Relaxed point defects in TeHf2N2 (P42/mmc)

Each is one defect in a periodic cell, named by the atoms that it adds and removes. Nearby atoms may have rearranged, and its site needn't be the most stable one. Unless it was free, the lattice is the bulk crystal's, which may come from another functional.

One N vacancy (Hf40N39Te20, charge +1), loosely relaxed in r2SCAN:
99
Lattice="7.8064 3.9032 0 -3.9032 7.8064 0 3.9032 0 25.1373" pbc="T T T"
Te 0.023 3.913 0.029
Te 3.912 3.912 0.02
Te 7.794 3.897 0.013
Te -0.035 7.8 0.032
Te 3.902 7.808 0.016
Hf -0.017 1.944 2.288
Hf 3.93 1.961 2.292
Hf 0.005 5.854 2.257
Hf 3.876 5.86 2.27
Hf 3.942 9.759 2.269
N 5.862 5.83 2.932
N 1.956 9.787 2.932
N -1.914 5.812 3.037
N 1.926 5.9 3.037
N 0.059 3.825 3.291
N 3.851 3.876 3.305
N 7.872 3.934 3.302
N 3.909 7.808 3.29
N -0.048 7.886 3.292
Hf 5.862 3.905 3.973
Hf 1.949 7.841 3.996
Hf 5.867 7.775 3.996
Hf 1.951 4.02 4.083
Hf -1.939 7.692 4.083
Te 1.953 1.962 6.236
Te 1.963 9.773 6.25
Te 5.831 5.848 6.253
Te 1.951 5.912 6.305
Te 5.869 9.685 6.305
Hf 3.903 1.953 8.565
Hf 0.001 5.856 8.599
Hf 3.907 5.858 8.58
Hf 7.811 5.855 8.565
Hf 3.903 9.758 8.58
N 0.002 3.899 9.28
N 3.904 3.903 9.27
N 7.809 3.906 9.273
N 0.002 7.812 9.281
N 3.905 7.808 9.281
N 1.954 1.953 9.532
N 5.858 5.855 9.539
N 1.952 9.76 9.539
N 1.956 5.856 9.562
N 5.853 9.759 9.564
Hf 1.956 3.901 10.279
Hf 5.856 3.904 10.272
Hf -1.952 7.811 10.28
Hf 1.953 7.811 10.282
Hf 5.857 7.803 10.283
Te 0.005 3.902 12.564
Te 3.902 3.904 12.559
Te 7.8 3.907 12.559
Te 0.004 7.81 12.564
Te 3.905 7.806 12.565
Hf 1.952 3.903 14.862
Hf 5.855 3.902 14.861
Hf 9.759 3.902 14.861
Hf 1.953 7.806 14.863
Hf 5.856 7.805 14.862
N 1.953 1.95 15.576
N 5.856 1.951 15.578
N 1.953 5.854 15.578
N 5.856 5.854 15.577
N 5.856 9.757 15.578
N 7.807 3.902 15.85
N 3.904 3.902 15.85
N 0.001 7.805 15.851
N 3.905 7.805 15.852
N 7.808 7.806 15.852
Hf 3.904 1.951 16.564
Hf 0.001 5.854 16.566
Hf 3.905 5.853 16.565
Hf 7.808 5.854 16.564
Hf 3.904 9.757 16.565
Te 1.951 1.957 18.844
Te 5.854 1.955 18.847
Te 1.962 5.853 18.847
Te 5.857 5.856 18.846
Te 5.85 9.756 18.845
Hf 1.952 3.905 21.13
Hf 5.853 3.905 21.131
Hf 9.757 3.904 21.127
Hf 1.953 7.806 21.131
Hf 5.854 7.806 21.131
N 3.903 3.904 21.865
N 7.806 3.904 21.86
N 0 7.807 21.859
N 3.903 7.808 21.865
N 7.806 7.807 21.859
N 5.854 1.952 22.124
N 1.952 5.856 22.125
N 5.854 5.855 22.125
N 9.759 5.855 22.12
N 5.853 9.759 22.121
Hf 3.903 1.949 22.833
Hf 3.903 5.856 22.836
Hf 7.809 5.857 22.833
Hf 3.902 9.762 22.835
Hf 7.803 9.758 22.832

One N vacancy (Hf40N39Te20, charge -1, atomic moments summing to 1.2 μB), loosely relaxed in r2SCAN:
99
Lattice="7.8064 3.9032 0 -3.9032 7.8064 0 3.9032 0 25.1373" pbc="T T T"
Te 3.913 3.917 -0.002
Te 3.899 7.809 0
Hf 0.12 1.953 2.334
Hf 3.787 1.954 2.334
Hf 0.002 5.857 2.293
Hf 3.906 5.863 2.287
Hf 3.905 9.754 2.287
N 5.895 5.835 2.936
N 1.916 9.781 2.935
N -1.939 5.818 3.029
N 1.943 5.895 3.029
N 0.038 3.882 3.296
N 3.854 3.896 3.316
N 7.86 3.914 3.315
N -0.033 7.831 3.296
N 3.906 7.808 3.27
Hf 5.857 3.905 3.926
Hf 1.956 4.01 4.04
Hf -1.952 7.704 4.04
Hf 5.874 7.754 3.957
Hf 1.937 7.862 3.957
Te 1.951 1.953 6.242
Te 5.854 5.829 6.255
Te 1.937 5.93 6.315
Te 5.873 9.685 6.315
Te 1.964 9.785 6.254
Hf 3.895 1.953 8.544
Hf 7.818 5.856 8.544
Hf 0.002 5.856 8.574
Hf 3.899 5.858 8.555
Hf 3.912 9.757 8.555
N 0.004 3.898 9.285
N 3.902 3.902 9.271
N 7.811 3.906 9.271
N 0 7.813 9.285
N 3.906 7.807 9.282
N 1.953 1.953 9.544
N 5.856 5.853 9.537
N 1.954 9.761 9.536
N 1.955 5.857 9.574
N 5.856 9.758 9.574
Hf 1.955 3.902 10.265
Hf 5.857 3.904 10.251
Hf -1.95 7.81 10.265
Hf 1.954 7.814 10.263
Hf 5.858 7.8 10.263
Te 0.002 3.901 12.569
Te 3.908 3.903 12.563
Te 7.801 3.904 12.563
Te 0.004 7.807 12.569
Te 3.908 7.807 12.57
Hf 1.953 3.901 14.861
Hf 5.857 3.901 14.859
Hf 9.762 3.902 14.86
Hf 1.954 7.805 14.862
Hf 5.858 7.806 14.862
N 1.954 1.95 15.576
N 5.857 1.95 15.577
N 1.954 5.854 15.576
N 5.858 5.853 15.575
N 5.858 9.757 15.578
N 3.905 3.902 15.853
N 7.809 3.901 15.853
N 0.002 7.805 15.856
N 3.906 7.805 15.857
N 7.809 7.805 15.856
Hf 3.905 1.951 16.571
Hf 0.004 5.854 16.572
Hf 3.906 5.853 16.57
Hf 7.808 5.853 16.57
Hf 3.905 9.757 16.571
Te 5.855 5.856 18.85
Te 5.853 1.95 18.853
Te 1.957 1.952 18.854
Te 1.957 5.857 18.851
Te 5.855 9.761 18.853
Hf 1.948 3.904 21.153
Hf 5.851 3.904 21.152
Hf 9.758 3.905 21.153
Hf 1.956 7.809 21.152
Hf 5.859 7.809 21.153
N 3.9 3.899 21.859
N 7.804 3.901 21.855
N 0.002 7.812 21.854
N 3.907 7.813 21.858
N 7.806 7.808 21.868
N 5.855 1.953 22.126
N 1.953 5.857 22.105
N 5.853 5.856 22.105
N 9.755 5.852 22.121
N 5.857 9.763 22.12
Hf 3.901 1.953 22.864
Hf 7.801 5.845 22.864
Hf 3.903 5.857 22.866
Hf 3.906 9.759 22.864
Hf 7.812 9.771 22.863
Te 3.928 3.909 25.132
Te 11.695 3.895 25.134
Te 3.874 7.804 25.133

One Te vacancy (Hf40N40Te19, charge +2), loosely relaxed in r2SCAN:
99
Lattice="7.8064 3.9032 0 -3.9032 7.8064 0 3.9032 0 25.1373" pbc="T T T"
Te 0.206 3.61 0
Te -0.675 7.724 0.001
Te 3.697 8.097 0
Hf 3.904 1.952 2.315
Hf 3.933 5.83 2.327
Hf -0.029 5.879 2.329
Hf 0.014 2.066 2.395
Hf 3.89 9.642 2.395
N 1.952 5.854 2.986
N 1.974 1.98 3.056
N 7.805 3.903 3.112
N -1.955 5.822 3.062
N 5.859 5.886 3.062
N 1.93 9.729 3.057
N 0.008 3.92 3.345
N 3.926 3.919 3.266
N -0.023 7.79 3.266
N 3.895 7.787 3.346
Hf 5.884 3.901 4.003
Hf -1.981 7.808 4
Hf 1.981 3.936 4.053
Hf 1.922 7.772 4.054
Hf 5.855 7.805 4.101
Te 1.947 1.952 6.282
Te 5.862 5.824 6.3
Te 1.949 5.855 6.299
Te 1.96 9.751 6.282
Te 5.841 9.777 6.301
Hf 3.902 1.953 8.596
Hf -0.007 5.856 8.604
Hf 3.907 5.854 8.604
Hf 7.808 5.854 8.601
Hf 3.899 9.76 8.602
N -0.002 3.903 9.292
N 3.902 3.903 9.293
N 7.805 3.904 9.299
N -0.001 7.808 9.292
N 3.903 7.808 9.293
N 1.952 1.952 9.564
N 1.95 5.855 9.563
N 5.853 5.855 9.569
N 1.949 9.758 9.564
N 5.853 9.759 9.569
Hf 1.951 3.904 10.293
Hf 5.853 3.902 10.297
Hf -1.952 7.808 10.297
Hf 1.95 7.807 10.293
Hf 5.854 7.807 10.296
Te 0 3.902 12.567
Te 3.9 3.904 12.569
Te 7.803 3.906 12.569
Te 0.004 7.806 12.566
Te 3.904 7.806 12.567
Hf 1.952 3.902 14.839
Hf 5.856 3.902 14.841
Hf 9.758 3.901 14.838
Hf 1.952 7.807 14.839
Hf 5.855 7.805 14.841
N 1.952 1.95 15.566
N 5.856 1.951 15.571
N 1.952 5.854 15.566
N 5.856 5.854 15.572
N 5.854 9.757 15.57
N 3.903 3.901 15.842
N 7.807 3.901 15.842
N 0 7.805 15.836
N 3.904 7.806 15.841
N 7.807 7.806 15.842
Hf 3.906 1.949 16.534
Hf -0.002 5.855 16.534
Hf 3.899 5.854 16.532
Hf 7.812 5.853 16.532
Hf 3.903 9.757 16.539
Te 1.966 1.926 18.835
Te 1.943 5.889 18.834
Te 5.858 5.86 18.837
Te 5.846 1.954 18.853
Te 5.855 9.757 18.853
Hf 1.953 3.902 21.034
Hf 5.885 3.936 21.08
Hf 9.788 3.9 21.129
Hf 1.923 7.807 21.13
Hf 5.826 7.773 21.08
N 3.913 3.921 21.788
N 7.799 7.787 21.788
N 7.831 3.918 21.867
N 3.881 7.789 21.867
N 0.001 7.805 22.021
N 5.878 1.979 22.076
N 1.948 5.822 22.071
N 5.855 5.854 22.148
N 9.762 5.885 22.071
N 5.833 9.729 22.076
Hf 3.918 2.066 22.736
Hf 7.793 9.641 22.737
Hf 7.836 5.829 22.805
Hf 3.874 5.879 22.805
Hf 3.904 9.757 22.819
Te 8.477 3.984 25.134

One Te vacancy (Hf40N40Te19, charge -2), loosely relaxed in r2SCAN:
99
Lattice="7.8064 3.9032 0 -3.9032 7.8064 0 3.9032 0 25.1373" pbc="T T T"
Te 4.596 3.845 -0.002
Te 0.351 3.86 0.001
Te 3.549 7.848 0.008
Te -0.691 7.86 0.003
Hf 0.021 2.005 2.228
Hf 3.883 9.712 2.229
Hf 3.903 1.954 2.268
Hf -0.012 5.861 2.27
Hf 3.916 5.852 2.274
N 1.946 1.973 3.025
N 7.807 3.907 2.998
N -1.971 5.839 2.988
N 1.952 5.858 2.991
N 5.877 5.875 2.991
N 1.958 9.74 3.021
N 3.909 3.911 3.24
N -0.007 7.801 3.235
N 0.004 3.933 3.272
N 3.9 7.781 3.272
Hf 5.905 3.909 3.916
Hf -2 7.803 3.919
Hf 1.965 3.918 3.987
Hf 1.937 7.796 3.986
Hf 5.854 7.809 3.978
Te 1.963 1.937 6.269
Te 5.846 5.843 6.275
Te -1.95 5.874 6.268
Te 1.955 5.857 6.284
Te 1.951 9.765 6.27
Hf 3.908 1.955 8.547
Hf 7.809 5.859 8.55
Hf -0.005 5.859 8.555
Hf 3.914 5.856 8.553
Hf 3.905 9.76 8.552
N 0.001 3.907 9.274
N 3.898 3.905 9.281
N 7.806 3.907 9.274
N 0.002 7.811 9.28
N 3.905 7.807 9.273
N 1.952 5.856 9.544
N 5.856 5.859 9.549
N 5.855 9.758 9.548
N 1.952 1.957 9.55
N 1.954 9.76 9.551
Hf 1.953 3.908 10.264
Hf 5.855 3.906 10.258
Hf -1.949 7.813 10.257
Hf 1.954 7.809 10.258
Hf 5.857 7.81 10.261
Te 0 3.903 12.556
Te 3.907 3.902 12.56
Te 7.807 3.905 12.555
Te -0.002 7.802 12.561
Te 3.894 7.806 12.554
Hf 1.949 3.899 14.873
Hf 5.851 3.899 14.877
Hf 9.756 3.896 14.877
Hf 1.949 7.803 14.877
Hf 5.853 7.801 14.87
N 5.851 1.948 15.585
N 1.951 1.951 15.589
N 1.949 5.85 15.588
N 5.854 5.852 15.593
N 5.853 9.751 15.586
N 3.9 3.901 15.862
N 7.804 3.898 15.854
N -0.001 7.801 15.862
N 3.907 7.804 15.854
N 7.804 7.801 15.861
Hf 3.901 1.948 16.584
Hf -0.003 5.849 16.586
Hf 7.81 5.849 16.583
Hf 3.892 5.853 16.582
Hf 3.898 9.754 16.587
Te 5.848 1.936 18.874
Te 9.763 5.843 18.879
Te 1.952 5.869 18.875
Te 5.85 5.855 18.858
Te 5.848 9.765 18.874
Hf 5.869 3.913 21.144
Hf 5.842 7.791 21.144
Hf 1.952 3.901 21.152
Hf 9.805 3.907 21.214
Hf 1.903 7.799 21.215
N 3.906 3.929 21.86
N 7.812 3.908 21.899
N 3.898 7.795 21.892
N 7.803 7.776 21.86
N 5.848 1.969 22.109
N 1.931 5.833 22.142
N 5.856 5.851 22.142
N 9.778 5.87 22.143
N 0 7.803 22.132
N 5.861 9.734 22.108
Hf 3.923 1.998 22.902
Hf 7.818 5.849 22.866
Hf 3.892 5.856 22.863
Hf 7.787 9.706 22.904
Hf 3.904 9.754 22.863

One Te vacancy (Hf40N40Te19, charge +1, atomic moments summing to 0.4 μB), relaxed in r2SCAN:
99
Lattice="7.8064 3.9032 0 -3.9032 7.8064 0 3.9032 0 25.1373" pbc="T T T"
Te 0.262 3.781 -0.001
Te 4.577 3.904 -0.001
Te -0.675 7.804 0
Te 3.641 7.925 -0.001
Hf 0.013 2.023 2.302
Hf 3.903 1.951 2.284
Hf 3.922 5.841 2.291
Hf -0.017 5.866 2.291
Hf 3.891 9.685 2.301
N 1.962 1.971 3.025
N -1.959 5.829 3.013
N 1.952 5.853 2.984
N 5.863 5.878 3.015
N 1.942 9.736 3.025
N 7.806 3.902 3.102
N 0.006 3.912 3.297
N 3.919 3.914 3.252
N -0.015 7.793 3.251
N 3.898 7.795 3.296
Hf 1.966 3.921 4.012
Hf 5.88 3.903 3.965
Hf -1.976 7.804 3.964
Hf 1.937 7.787 4.012
Hf 5.855 7.806 4.032
Te 1.949 1.939 6.262
Te 5.858 5.83 6.271
Te -1.959 5.879 6.27
Te 1.949 5.854 6.276
Te 1.954 9.767 6.261
Hf 3.902 1.952 8.569
Hf -0.004 5.856 8.574
Hf 3.905 5.854 8.574
Hf 7.807 5.854 8.572
Hf 3.9 9.759 8.572
N -0.001 3.903 9.279
N 3.902 3.903 9.279
N 7.806 3.904 9.281
N -0.001 7.808 9.278
N 3.903 7.807 9.278
N 1.95 9.758 9.55
N 1.951 1.952 9.55
N 1.951 5.855 9.551
N 5.853 5.855 9.552
N 5.854 9.759 9.552
Hf 1.951 3.904 10.275
Hf 5.854 3.903 10.276
Hf -1.952 7.807 10.276
Hf 1.95 7.807 10.275
Hf 5.854 7.806 10.276
Te 0 3.903 12.566
Te 3.901 3.903 12.567
Te 7.804 3.905 12.567
Te 0.002 7.806 12.565
Te 3.904 7.807 12.566
Hf 1.952 3.902 14.858
Hf 5.855 3.902 14.859
Hf 9.758 3.901 14.858
Hf 1.952 7.806 14.858
Hf 5.855 7.805 14.859
N 1.951 1.95 15.581
N 5.855 1.951 15.583
N 1.952 5.854 15.582
N 5.855 5.854 15.583
N 5.854 9.757 15.584
N 3.903 3.902 15.855
N 7.806 3.901 15.855
N 0 7.805 15.852
N 3.904 7.806 15.855
N 7.807 7.806 15.855
Hf 3.905 1.95 16.562
Hf -0.002 5.854 16.562
Hf 3.901 5.855 16.56
Hf 7.809 5.853 16.56
Hf 3.903 9.757 16.565
Te 5.851 1.941 18.872
Te 9.767 5.828 18.865
Te 1.947 5.879 18.864
Te 5.857 5.855 18.858
Te 5.857 9.77 18.872
Hf 1.952 3.903 21.102
Hf 5.87 3.922 21.122
Hf 5.84 7.788 21.122
Hf 9.783 3.904 21.17
Hf 1.926 7.805 21.17
N 3.909 3.913 21.839
N 7.801 7.796 21.838
N 7.822 3.915 21.884
N 3.888 7.794 21.883
N 0 7.806 22.033
N 5.864 1.972 22.109
N 1.944 5.831 22.12
N 9.766 5.879 22.121
N 5.845 9.737 22.11
N 5.854 5.855 22.151
Hf 3.916 2.024 22.833
Hf 7.824 5.842 22.844
Hf 3.885 5.868 22.843
Hf 7.794 9.685 22.833
Hf 3.903 9.758 22.851

One Te vacancy (Hf40N40Te19, charge -1, atomic moments summing to 0.6 μB), loosely relaxed in r2SCAN:
99
Lattice="7.8064 3.9032 0 -3.9032 7.8064 0 3.9032 0 25.1373" pbc="T T T"
Te 4.615 3.828 -0.001
Te 0.333 3.953 -0.002
Te 3.582 7.78 -0.002
Te -0.715 7.87 -0.002
Hf 0.011 2.004 2.195
Hf 3.891 9.709 2.217
Hf 3.904 1.954 2.262
Hf -0.01 5.864 2.272
Hf 3.915 5.851 2.27
N 1.943 1.975 2.996
N 7.805 3.908 3.003
N -1.969 5.838 2.985
N 1.952 5.856 2.993
N 5.877 5.875 2.982
N 1.958 9.738 3.002
N 3.914 3.908 3.242
N -0.01 7.805 3.242
N 0.002 3.926 3.262
N 3.902 7.78 3.272
Hf 5.897 3.904 3.91
Hf -1.995 7.807 3.909
Hf 1.957 3.912 3.978
Hf 1.945 7.8 3.982
Hf 5.856 7.808 3.98
Te 1.957 1.923 6.255
Te 5.853 5.825 6.258
Te -1.951 5.896 6.26
Te 1.951 5.861 6.273
Te 1.95 9.779 6.257
Hf 3.906 1.954 8.547
Hf 7.808 5.858 8.549
Hf -0.003 5.858 8.554
Hf 3.909 5.856 8.551
Hf 3.904 9.76 8.55
N 0 3.906 9.272
N 3.902 3.905 9.272
N 7.807 3.906 9.271
N 0 7.81 9.273
N 3.905 7.808 9.269
N 1.952 1.955 9.544
N 1.952 5.857 9.545
N 5.855 5.857 9.544
N 1.952 9.76 9.544
N 5.855 9.76 9.546
Hf 1.953 3.906 10.261
Hf 5.856 3.905 10.26
Hf -1.951 7.811 10.261
Hf 1.953 7.809 10.259
Hf 5.856 7.809 10.262
Te 0.003 3.902 12.568
Te 3.901 3.903 12.567
Te 7.807 3.904 12.566
Te 0.001 7.805 12.568
Te 3.9 7.805 12.565
Hf 1.949 3.899 14.874
Hf 5.853 3.899 14.874
Hf 9.756 3.897 14.875
Hf 1.949 7.804 14.874
Hf 5.853 7.802 14.873
N 1.95 1.948 15.59
N 5.853 1.948 15.59
N 1.95 5.851 15.589
N 5.854 5.851 15.59
N 5.854 9.753 15.589
N 3.902 3.9 15.862
N 7.805 3.898 15.862
N -0.001 7.802 15.864
N 3.903 7.803 15.859
N 7.805 7.802 15.864
Hf 3.902 1.948 16.585
Hf 7.808 5.849 16.582
Hf -0.003 5.851 16.584
Hf 3.896 5.851 16.581
Hf 3.902 9.753 16.588
Te 5.846 1.926 18.879
Te 9.764 5.821 18.877
Te 1.948 5.882 18.876
Te 5.854 5.851 18.861
Te 5.858 9.778 18.876
Hf 1.952 3.9 21.154
Hf 5.86 3.908 21.156
Hf 9.8 3.902 21.224
Hf 1.906 7.804 21.225
Hf 5.846 7.795 21.151
N 3.904 3.922 21.872
N 7.817 3.905 21.894
N 3.892 7.801 21.891
N 7.804 7.776 21.862
N 5.845 1.971 22.14
N 1.932 5.834 22.148
N 5.854 5.852 22.142
N -0.001 7.808 22.135
N 5.86 9.734 22.129
N 9.78 5.872 22.154
Hf 3.914 2.001 22.94
Hf 7.817 5.848 22.865
Hf 3.892 5.86 22.861
Hf 7.793 9.704 22.917
Hf 3.904 9.756 22.871

One Hf vacancy (Hf39N40Te20, charge -4), loosely relaxed in r2SCAN:
99
Lattice="7.8064 3.9032 0 -3.9032 7.8064 0 3.9032 0 25.1373" pbc="T T T"
Hf 3.871 1.944 2.299
Hf 3.931 5.866 2.3
Hf 0.009 5.817 2.373
Hf 3.889 9.798 2.374
N -1.954 5.856 2.91
N 2.015 5.884 3.01
N 1.883 9.732 3.011
N 2.028 1.935 3.155
N 3.9 3.905 3.177
N 5.773 5.876 3.156
N 0.006 7.764 3.264
N 3.892 7.852 3.265
N 7.779 3.646 3.555
N 0.022 4.164 3.555
Hf 1.949 7.808 3.938
Hf 1.946 3.817 3.959
Hf 5.854 3.994 3.959
Hf 5.889 7.755 3.95
Hf -1.99 7.863 3.95
Te 1.977 5.858 6.339
Te 1.933 9.757 6.339
Te 5.846 9.756 6.345
Te 1.953 1.952 6.363
Te 5.844 5.863 6.362
Hf 3.907 1.949 8.55
Hf -0.006 5.856 8.538
Hf 3.896 5.859 8.55
Hf 3.906 9.76 8.538
Hf 7.804 5.856 8.563
N -0.001 3.908 9.297
N 3.901 3.904 9.292
N 7.804 3.901 9.298
N -0.003 7.805 9.295
N 3.903 7.81 9.294
N 1.949 1.952 9.6
N 1.951 5.857 9.588
N 5.853 5.857 9.599
N 1.949 9.758 9.587
N 5.853 9.759 9.586
Hf 1.951 3.907 10.257
Hf 5.852 3.902 10.256
Hf -1.952 7.805 10.259
Hf 1.95 7.807 10.254
Hf 5.852 7.81 10.258
Te 3.904 3.905 12.593
Te 7.799 3.903 12.595
Te 0.005 7.806 12.593
Te 3.9 7.809 12.593
Te 7.806 7.806 12.593
Hf 1.951 3.902 14.866
Hf 5.854 3.902 14.866
Hf 9.757 3.904 14.865
Hf 1.952 7.807 14.866
Hf 5.854 7.806 14.865
N 1.951 1.951 15.569
N 5.854 1.951 15.57
N 1.951 5.854 15.563
N 5.855 5.854 15.565
N 5.854 9.758 15.564
N 3.902 3.902 15.861
N 7.806 3.903 15.862
N -0.001 7.807 15.86
N 3.903 7.806 15.861
N 7.806 7.806 15.86
Hf 3.903 1.951 16.572
Hf 0 5.855 16.569
Hf 3.902 5.855 16.569
Hf 7.804 5.855 16.571
Hf 3.905 9.758 16.571
Te 1.958 1.953 18.821
Te 5.853 1.961 18.82
Te 5.85 5.848 18.813
Te 1.958 5.856 18.813
Te 5.85 9.77 18.813
Hf 1.951 3.897 21.149
Hf 1.951 7.82 21.149
Hf 5.854 7.81 21.14
Hf 5.845 3.9 21.152
Hf 9.767 3.914 21.152
N 3.897 3.9 21.824
N 7.806 3.907 21.781
N 0.005 7.816 21.824
N 3.902 7.837 21.79
N 7.807 7.783 21.791
N 5.841 1.961 22.115
N 1.951 5.858 22.06
N 5.842 5.856 22.077
N 9.771 5.852 22.115
N 5.866 9.764 22.077
Hf 3.894 5.834 22.849
Hf 7.799 5.861 22.836
Hf 3.91 9.759 22.836
Hf 7.815 9.785 22.849
Hf 3.903 1.954 22.914
Te 7.804 3.909 25.047
Te 3.907 4.019 25.043
Te 7.815 7.722 25.033
Te 3.896 7.894 25.033
Te 7.806 11.598 25.049

One Hf vacancy (Hf39N40Te20, charge -2), loosely relaxed in r2SCAN:
99
Lattice="7.8064 3.9032 0 -3.9032 7.8064 0 3.9032 0 25.1373" pbc="T T T"
Hf 3.839 1.828 2.361
Hf 0.01 5.702 2.423
Hf 3.934 5.773 2.353
Hf 3.868 9.658 2.461
N -1.963 5.753 2.918
N 2.006 5.801 3.047
N 1.86 9.638 3.057
N 2.015 1.838 3.201
N 3.882 3.821 3.15
N 5.767 5.781 3.171
N -0.01 7.666 3.262
N 3.878 7.759 3.332
N 0.02 4.059 3.567
N 3.862 11.363 3.564
Hf 1.942 3.726 4.006
Hf 5.847 3.887 3.997
Hf 5.893 7.643 3.999
Hf 1.922 7.702 4.001
Hf -2.012 7.756 3.997
Te 1.964 5.772 6.343
Te 1.916 9.685 6.342
Te 5.849 9.679 6.337
Te 1.929 1.868 6.375
Te 5.862 5.773 6.371
Hf 3.896 1.92 8.575
Hf -0.012 5.826 8.559
Hf 3.894 5.829 8.573
Hf 7.8 5.826 8.589
Hf 3.898 9.73 8.557
N -0.007 3.882 9.312
N 3.895 3.877 9.311
N 7.797 3.872 9.313
N -0.01 7.777 9.309
N 3.897 7.784 9.306
N 1.942 1.927 9.615
N 1.944 5.833 9.593
N 5.847 5.832 9.611
N 1.944 9.733 9.595
N 5.846 9.734 9.588
Hf 1.945 3.884 10.272
Hf 5.846 3.877 10.271
Hf -1.959 7.779 10.272
Hf 1.944 7.784 10.267
Hf 5.845 7.787 10.27
Te 3.898 3.911 12.596
Te 7.803 3.903 12.593
Te -0.001 7.807 12.592
Te 3.902 7.81 12.592
Te 7.799 7.807 12.594
Hf 1.949 3.927 14.843
Hf 5.854 3.927 14.84
Hf 9.756 3.928 14.841
Hf 1.95 7.831 14.84
Hf 5.854 7.832 14.84
N 1.951 1.977 15.562
N 5.854 1.977 15.559
N 1.95 5.88 15.561
N 5.854 5.88 15.556
N 5.854 9.784 15.56
N 3.902 3.93 15.849
N 7.805 3.93 15.848
N -0.001 7.833 15.847
N 3.903 7.834 15.846
N 7.805 7.834 15.849
Hf 3.905 1.98 16.542
Hf -0.004 5.885 16.543
Hf 3.902 5.885 16.538
Hf 7.805 5.884 16.54
Hf 3.902 9.787 16.542
Te 1.953 2.013 18.822
Te 5.861 2.013 18.814
Te 1.956 5.921 18.818
Te 5.856 5.929 18.801
Te 5.852 9.842 18.821
Hf 1.961 3.982 21.087
Hf 5.886 3.998 21.074
Hf 9.789 3.994 21.125
Hf 1.953 7.872 21.111
Hf 5.856 7.878 21.084
N 3.924 3.99 21.772
N 7.824 3.987 21.81
N 3.912 7.898 21.81
N 7.816 7.87 21.773
N 0.02 7.891 21.855
N 5.865 2.047 22.028
N 5.869 5.938 22.033
N 1.959 5.915 22.069
N 9.79 5.953 22.087
N 5.873 9.831 22.052
Hf 3.945 2.093 22.823
Hf 3.923 5.893 22.802
Hf 7.826 5.957 22.799
Hf 3.905 9.827 22.779
Hf 7.806 9.808 22.812
Te 8.599 3.938 25.048
Te 4.308 4.107 25.01
Te 7.525 7.8 25.04
Te 3.115 7.986 25.022
Te 11.665 3.941 25.132

One Hf vacancy (Hf39N40Te20, charge -3, atomic moments summing to 0.6 μB), loosely relaxed in r2SCAN:
99
Lattice="7.8064 3.9032 0 -3.9032 7.8064 0 3.9032 0 25.1373" pbc="T T T"
Hf 3.855 1.88 2.328
Hf 3.935 5.811 2.325
Hf 0.01 5.753 2.4
Hf 3.879 9.725 2.419
N -1.957 5.8 2.919
N 2.011 5.835 3.028
N 1.872 9.679 3.033
N 2.021 1.878 3.173
N 3.891 3.856 3.169
N 5.771 5.82 3.164
N 0.001 7.709 3.264
N 3.886 7.8 3.296
N 0.021 4.105 3.556
N 3.87 11.397 3.568
Hf 1.942 3.758 3.976
Hf 5.852 3.935 3.975
Hf 1.938 7.747 3.967
Hf 5.893 7.688 3.97
Hf -2.002 7.804 3.969
Te 1.964 5.804 6.34
Te 1.924 9.71 6.341
Te 5.851 9.71 6.339
Te 1.931 1.898 6.37
Te 5.864 5.807 6.369
Hf 3.9 1.919 8.567
Hf -0.009 5.825 8.552
Hf 3.895 5.828 8.566
Hf 7.801 5.825 8.58
Hf 3.901 9.729 8.551
N -0.004 3.879 9.309
N 3.898 3.875 9.308
N 7.8 3.87 9.31
N -0.007 7.775 9.307
N 3.899 7.781 9.306
N 1.945 1.924 9.613
N 1.946 5.829 9.596
N 5.85 5.828 9.612
N 1.946 9.73 9.597
N 5.849 9.731 9.591
Hf 1.947 3.88 10.269
Hf 5.848 3.875 10.269
Hf -1.956 7.777 10.269
Hf 1.946 7.78 10.264
Hf 5.848 7.784 10.267
Te 3.899 3.91 12.594
Te 7.804 3.902 12.593
Te 0 7.807 12.592
Te 3.902 7.809 12.591
Te 7.801 7.806 12.592
Hf 1.949 3.931 14.85
Hf 5.854 3.931 14.848
Hf 9.757 3.932 14.849
Hf 1.951 7.835 14.848
Hf 5.854 7.835 14.848
N 1.951 1.981 15.564
N 5.854 1.981 15.562
N 1.951 5.884 15.56
N 5.854 5.884 15.558
N 5.854 9.788 15.56
N 3.902 3.934 15.852
N 7.805 3.934 15.851
N -0.001 7.838 15.851
N 3.903 7.838 15.851
N 7.805 7.837 15.853
Hf 3.903 1.983 16.557
Hf -0.001 5.887 16.556
Hf 3.902 5.887 16.553
Hf 7.804 5.886 16.555
Hf 3.904 9.79 16.556
Te 1.954 1.997 18.822
Te 5.855 1.99 18.818
Te 1.952 5.903 18.819
Te 5.856 5.905 18.807
Te 5.858 9.807 18.816
Hf 1.957 3.946 21.12
Hf 5.865 3.953 21.111
Hf 9.78 3.961 21.136
Hf 1.954 7.851 21.131
Hf 5.859 7.852 21.111
N 3.911 3.949 21.797
N 7.816 3.954 21.781
N 7.814 7.837 21.782
N 0.014 7.862 21.841
N 3.909 7.872 21.788
N 5.851 2.01 22.073
N 1.958 5.895 22.067
N 5.857 5.902 22.051
N 9.78 5.908 22.097
N 5.873 9.806 22.064
Hf 3.913 5.868 22.827
Hf 7.812 5.911 22.814
Hf 3.909 9.797 22.801
Hf 7.812 9.806 22.836
Hf 3.923 2.028 22.873
Te 8.184 3.934 25.034
Te 4.1 4.057 25.034
Te 7.63 7.784 25.04
Te 3.525 7.918 25.018
Te 7.797 11.657 25.104
